Relaxed surfaces of Y2Se3 (Fddd)

Miller indices refer to the conventional cell with roughly a = 8.2 Å, b = 11.5 Å, c = 24.4 Å. A slab's termination, or an adsorbate's site, needn't be the most stable one. Unless it was free, the lattice is the bulk crystal's, which may come from another functional.

A (010) slab with O added as an adsorbate (1 O, 24 Se and 16 Y atoms), relaxed in r2SCAN with the first 20 atoms held:
41
Lattice="8.2348 0 0 -4.1174 12.2594 0 0 0 24.0247" pbc="T T F"
Se 7.034 1.152 6.063
Se -0.858 4.978 6.063
Se -0.871 9.21 6.404
Se 2.929 9.179 6.404
Se 3.208 1.157 6.463
Se 2.968 4.973 6.463
Y 0.972 7.136 6.511
Y 1.086 11.253 6.511
Y 0.91 2.92 6.646
Y 5.266 3.21 6.646
Y -1.05 9.135 9.185
Y 3.108 9.254 9.185
Y 3.108 0.995 9.333
Y 3.068 5.135 9.333
Se 1.079 7.192 9.279
Se 5.08 7.191 9.349
Se -3.021 11.198 9.349
Se 0.98 11.198 9.279
Se 1.093 3.046 9.399
Se 5.083 3.084 9.399
Se -1.081 5.092 12.126
Se -1.087 9.207 12.14
Se 3.157 9.192 12.137
Se 3.081 1.039 12.157
Se 7.258 1.049 12.2
Se 3.176 5.055 12.183
Y 5.159 7.118 12.172
Y -3.077 11.274 12.182
Y 5.162 3.017 12.297
Y 1.071 3.101 12.502
O 0.728 3.858 14.535
Y 7.005 0.817 14.944
Y -0.893 5.199 14.886
Y 2.971 9.009 14.882
Y -0.949 9.302 14.891
Se 5.479 3.093 15.113
Se 5.251 7.265 15.053
Se -3.218 11.073 15.087
Se 1.228 2.197 15.257
Se 0.86 7.302 15.545
Se 1.155 11.011 15.575

A (010) slab with O added as an adsorbate (1 O, 24 Se and 16 Y atoms), relaxed in r2SCAN with the first 20 atoms held:
41
Lattice="8.2348 0 0 -4.1174 12.2594 0 0 0 24.0247" pbc="T T F"
Se 7.034 1.152 6.063
Se -0.858 4.978 6.063
Se -0.871 9.21 6.404
Se 2.929 9.179 6.404
Se 3.208 1.157 6.463
Se 2.968 4.973 6.463
Y 0.972 7.136 6.511
Y 1.086 11.253 6.511
Y 0.91 2.92 6.646
Y 5.266 3.21 6.646
Y -1.05 9.135 9.185
Y 3.108 9.254 9.185
Y 3.108 0.995 9.333
Y 3.068 5.135 9.333
Se 1.079 7.192 9.279
Se 5.08 7.191 9.349
Se -3.021 11.198 9.349
Se 0.98 11.198 9.279
Se 1.093 3.046 9.399
Se 5.083 3.084 9.399
Se -1.065 9.216 12.146
Se 3.196 9.175 12.14
Se 3.089 1.044 12.179
Y 5.173 3.002 12.194
Se 3.224 5.066 12.17
Y 5.21 7.107 12.195
Y -3.065 11.276 12.179
Se 7.358 1.102 12.292
Se -1.003 5.056 12.293
Y 1.192 3.113 12.941
O -0.113 3.08 14.813
Y 2.985 9.053 14.874
Y -0.897 9.346 14.89
Y 7.202 1.072 15.013
Y -0.973 5.072 15.026
Se 5.08 3.071 15.11
Se 5.28 7.29 15.091
Se -3.207 11.153 15.08
Se 2.709 3.073 15.379
Se 0.855 7.236 15.431
Se 1.222 11.121 15.465

A (010) slab with O added as an adsorbate (1 O, 24 Se and 16 Y atoms), relaxed in r2SCAN with the first 20 atoms held:
41
Lattice="8.2348 0 0 -4.1174 12.2594 0 0 0 24.0247" pbc="T T F"
Se 7.034 1.152 6.063
Se -0.858 4.978 6.063
Se -0.871 9.21 6.404
Se 2.929 9.179 6.404
Se 3.208 1.157 6.463
Se 2.968 4.973 6.463
Y 0.972 7.136 6.511
Y 1.086 11.253 6.511
Y 0.91 2.92 6.646
Y 5.266 3.21 6.646
Y -1.05 9.135 9.185
Y 3.108 9.254 9.185
Y 3.108 0.995 9.333
Y 3.068 5.135 9.333
Se 1.079 7.192 9.279
Se 5.08 7.191 9.349
Se -3.021 11.198 9.349
Se 0.98 11.198 9.279
Se 1.093 3.046 9.399
Se 5.083 3.084 9.399
Se 3.136 9.141 12.099
Se 3.017 1.053 12.181
Se -1.07 5.063 12.238
Se 3.166 5.073 12.17
Y 5.207 7.122 12.169
Se -1.106 9.24 12.169
Y -3.14 11.243 12.207
Se 7.261 1.082 12.26
Y 5.127 3 12.339
Y 1.067 3.135 12.317
Y 2.984 8.817 14.833
Y 7.242 1.13 15.033
Y -0.966 5.127 15.009
Y -1.037 9.359 15.021
Se 0.945 3.115 15.11
Se 5.308 3.079 15.123
Se 5.217 7.172 15.067
Se -3.396 11.048 15.064
Se 0.789 7.29 15.514
Se 1.735 11.022 15.978
O -0.057 10.832 16.075

A (010) slab with S added as an adsorbate (1 S, 24 Se and 16 Y atoms), relaxed in r2SCAN with the first 20 atoms held:
41
Lattice="8.2348 0 0 -4.1174 12.2594 0 0 0 24.0247" pbc="T T F"
Se 7.034 1.152 6.063
Se -0.858 4.978 6.063
Se -0.871 9.21 6.404
Se 2.929 9.179 6.404
Se 3.208 1.157 6.463
Se 2.968 4.973 6.463
Y 0.972 7.136 6.511
Y 1.086 11.253 6.511
Y 0.91 2.92 6.646
Y 5.266 3.21 6.646
Y -1.05 9.135 9.185
Y 3.108 9.254 9.185
Y 3.108 0.995 9.333
Y 3.068 5.135 9.333
Se 1.079 7.192 9.279
Se 5.08 7.191 9.349
Se -3.021 11.198 9.349
Se 0.98 11.198 9.279
Se 1.093 3.046 9.399
Se 5.083 3.084 9.399
Se -1.117 9.187 12.119
Se 3.147 9.192 12.146
Se 3.027 1.073 12.17
Se 3.155 5.058 12.176
Y 5.106 7.129 12.189
Y -3.128 11.277 12.177
Se 7.287 1.098 12.279
Y 1.048 3.138 12.345
Se -1.083 5.092 12.275
Y 5.147 3.004 12.361
Se 0.99 11.279 14.604
Y -1.078 9.225 14.849
Y -0.97 5.141 15.037
Y 2.935 9.192 14.976
Se -3.129 11.151 15.017
Y 7.204 1.033 15.111
Se 0.897 3.102 15.142
Se 5.153 7.255 15.065
Se 5.329 3.097 15.153
Se 0.818 7.382 15.587
S 1.924 11.192 16.645

A (010) slab with S added as an adsorbate (1 S, 24 Se and 16 Y atoms), relaxed in r2SCAN with the first 20 atoms held:
41
Lattice="8.2348 0 0 -4.1174 12.2594 0 0 0 24.0247" pbc="T T F"
Se 7.034 1.152 6.063
Se -0.858 4.978 6.063
Se -0.871 9.21 6.404
Se 2.929 9.179 6.404
Se 3.208 1.157 6.463
Se 2.968 4.973 6.463
Y 0.972 7.136 6.511
Y 1.086 11.253 6.511
Y 0.91 2.92 6.646
Y 5.266 3.21 6.646
Y -1.05 9.135 9.185
Y 3.108 9.254 9.185
Y 3.108 0.995 9.333
Y 3.068 5.135 9.333
Se 1.079 7.192 9.279
Se 5.08 7.191 9.349
Se -3.021 11.198 9.349
Se 0.98 11.198 9.279
Se 1.093 3.046 9.399
Se 5.083 3.084 9.399
Se -1.103 9.221 12.141
Se 3.154 9.175 12.129
Se 3.033 1.068 12.163
Se 3.183 5.048 12.165
Y 5.175 7.118 12.211
Y -3.118 11.277 12.208
Se 7.248 1.065 12.31
Y 5.18 2.994 12.25
Y 1.04 3.134 12.328
Se -1.09 5.061 12.315
S 5.171 3.042 14.949
Y 2.941 9.049 14.883
Y -0.937 9.336 14.9
Y 7.156 1.058 15.142
Se 0.937 3.057 15.054
Se 5.24 7.271 15.079
Se -3.239 11.11 15.084
Y -0.988 5.068 15.154
Se 1.177 11.119 15.446
Se 0.824 7.269 15.478
Se 6.051 3.099 16.979

A (010) slab with S added as an adsorbate (1 S, 24 Se and 16 Y atoms), relaxed in r2SCAN with the first 20 atoms held:
41
Lattice="8.2348 0 0 -4.1174 12.2594 0 0 0 24.0247" pbc="T T F"
Se 7.034 1.152 6.063
Se -0.858 4.978 6.063
Se -0.871 9.21 6.404
Se 2.929 9.179 6.404
Se 3.208 1.157 6.463
Se 2.968 4.973 6.463
Y 0.972 7.136 6.511
Y 1.086 11.253 6.511
Y 0.91 2.92 6.646
Y 5.266 3.21 6.646
Y -1.05 9.135 9.185
Y 3.108 9.254 9.185
Y 3.108 0.995 9.333
Y 3.068 5.135 9.333
Se 1.079 7.192 9.279
Se 5.08 7.191 9.349
Se -3.021 11.198 9.349
Se 0.98 11.198 9.279
Se 1.093 3.046 9.399
Se 5.083 3.084 9.399
Y -3.11 11.228 12.135
Se 3.016 1.057 12.169
Se -1.067 5.067 12.211
Se 3.145 5.067 12.163
Y 5.165 7.149 12.191
Se -1.098 9.236 12.174
Se 3.154 9.192 12.175
Se 7.251 1.055 12.271
Y 5.121 3.024 12.322
Y 1.045 3.119 12.343
S -3.233 11.311 14.885
Y 7.057 1.081 15.034
Y -0.952 5.159 14.978
Se 5.254 7.204 14.988
Y 3.025 9.091 15.02
Y -0.967 9.344 15.02
Se 0.85 3.047 15.128
Se 5.267 3.151 15.103
Se 0.863 7.332 15.5
Se 1.196 11.137 15.475
Se -3.146 10.273 16.852

A (010) slab with S added as an adsorbate (1 S, 24 Se and 16 Y atoms), relaxed in r2SCAN with the first 20 atoms held:
41
Lattice="8.2348 0 0 -4.1174 12.2594 0 0 0 24.0247" pbc="T T F"
Se 7.034 1.152 6.063
Se -0.858 4.978 6.063
Se -0.871 9.21 6.404
Se 2.929 9.179 6.404
Se 3.208 1.157 6.463
Se 2.968 4.973 6.463
Y 0.972 7.136 6.511
Y 1.086 11.253 6.511
Y 0.91 2.92 6.646
Y 5.266 3.21 6.646
Y -1.05 9.135 9.185
Y 3.108 9.254 9.185
Y 3.108 0.995 9.333
Y 3.068 5.135 9.333
Se 1.079 7.192 9.279
Se 5.08 7.191 9.349
Se -3.021 11.198 9.349
Se 0.98 11.198 9.279
Se 1.093 3.046 9.399
Se 5.083 3.084 9.399
Se -1.07 9.258 12.106
Se 3.007 1.054 12.173
Se 7.248 1.064 12.243
Se 3.16 5.075 12.182
Y 5.201 7.15 12.198
Se 3.16 9.144 12.167
Y -3.15 11.259 12.167
Y 5.108 2.992 12.316
Y 1.049 3.13 12.345
Se -1.086 5.042 12.268
Y -0.911 9.553 14.851
Y 7.144 1.006 15.012
Y -1.081 4.999 15.043
Se 5.483 7.354 15.011
Y 3.078 9.039 15.029
Se 5.228 3.012 15.113
Se 0.861 3.05 15.13
Se -3.18 11.172 15.066
Se 1.267 11.107 15.511
Se 0.423 7.33 15.953
S 2.484 7.237 16.781

A (010) slab with S added as an adsorbate (1 S, 24 Se and 16 Y atoms), relaxed in r2SCAN with the first 20 atoms held:
41
Lattice="8.2348 0 0 -4.1174 12.2594 0 0 0 24.0247" pbc="T T F"
Se 7.034 1.152 6.063
Se -0.858 4.978 6.063
Se -0.871 9.21 6.404
Se 2.929 9.179 6.404
Se 3.208 1.157 6.463
Se 2.968 4.973 6.463
Y 0.972 7.136 6.511
Y 1.086 11.253 6.511
Y 0.91 2.92 6.646
Y 5.266 3.21 6.646
Y -1.05 9.135 9.185
Y 3.108 9.254 9.185
Y 3.108 0.995 9.333
Y 3.068 5.135 9.333
Se 1.079 7.192 9.279
Se 5.08 7.191 9.349
Se -3.021 11.198 9.349
Se 0.98 11.198 9.279
Se 1.093 3.046 9.399
Se 5.083 3.084 9.399
Se -1.109 9.203 12.121
Se 3.157 9.177 12.136
Se 3.017 1.069 12.17
Se 3.151 5.063 12.176
Y 5.132 7.133 12.192
Y -3.13 11.272 12.181
Se 7.266 1.083 12.257
Y 5.13 3.004 12.343
Y 1.041 3.128 12.347
Se -1.083 5.079 12.263
S 1.141 11.137 14.53
Y -0.965 9.313 14.859
Y -0.972 5.128 15.023
Y 2.972 9.127 14.951
Se -3.149 11.141 15.04
Y 7.15 1.001 15.071
Se 0.861 3.056 15.137
Se 5.306 3.08 15.134
Se 5.238 7.292 15.059
Se 0.844 7.345 15.523
Se 1.674 11.113 16.715

A (010) slab (24 Se and 16 Y atoms), relaxed in r2SCAN with the first 20 atoms held:
40
Lattice="8.2348 0 0 -4.1174 12.2594 0 0 0 24.0247" pbc="T T F"
Se 7.034 1.152 6.063
Se -0.858 4.978 6.063
Se -0.871 9.21 6.404
Se 2.929 9.179 6.404
Se 3.208 1.157 6.463
Se 2.968 4.973 6.463
Y 0.972 7.136 6.511
Y 1.086 11.253 6.511
Y 0.91 2.92 6.646
Y 5.266 3.21 6.646
Y -1.05 9.135 9.185
Y 3.108 9.254 9.185
Y 3.108 0.995 9.333
Y 3.068 5.135 9.333
Se 1.079 7.192 9.279
Se 5.08 7.191 9.349
Se -3.021 11.198 9.349
Se 0.98 11.198 9.279
Se 1.093 3.046 9.399
Se 5.083 3.084 9.399
Se -1.096 9.211 12.129
Se 3.151 9.174 12.128
Se 3.022 1.06 12.176
Se 7.257 1.06 12.246
Se -1.079 5.067 12.246
Se 3.155 5.066 12.176
Y 5.165 7.123 12.192
Y -3.108 11.263 12.193
Y 5.127 3.004 12.34
Y 1.05 3.123 12.341
Y 2.964 9.049 14.881
Y -0.915 9.334 14.882
Y 7.149 1.005 15.014
Y -0.973 5.12 15.013
Se 0.871 3.048 15.121
Se 5.306 3.078 15.12
Se 5.262 7.281 15.063
Se -3.211 11.1 15.065
Se 0.856 7.28 15.473
Se 1.193 11.106 15.456
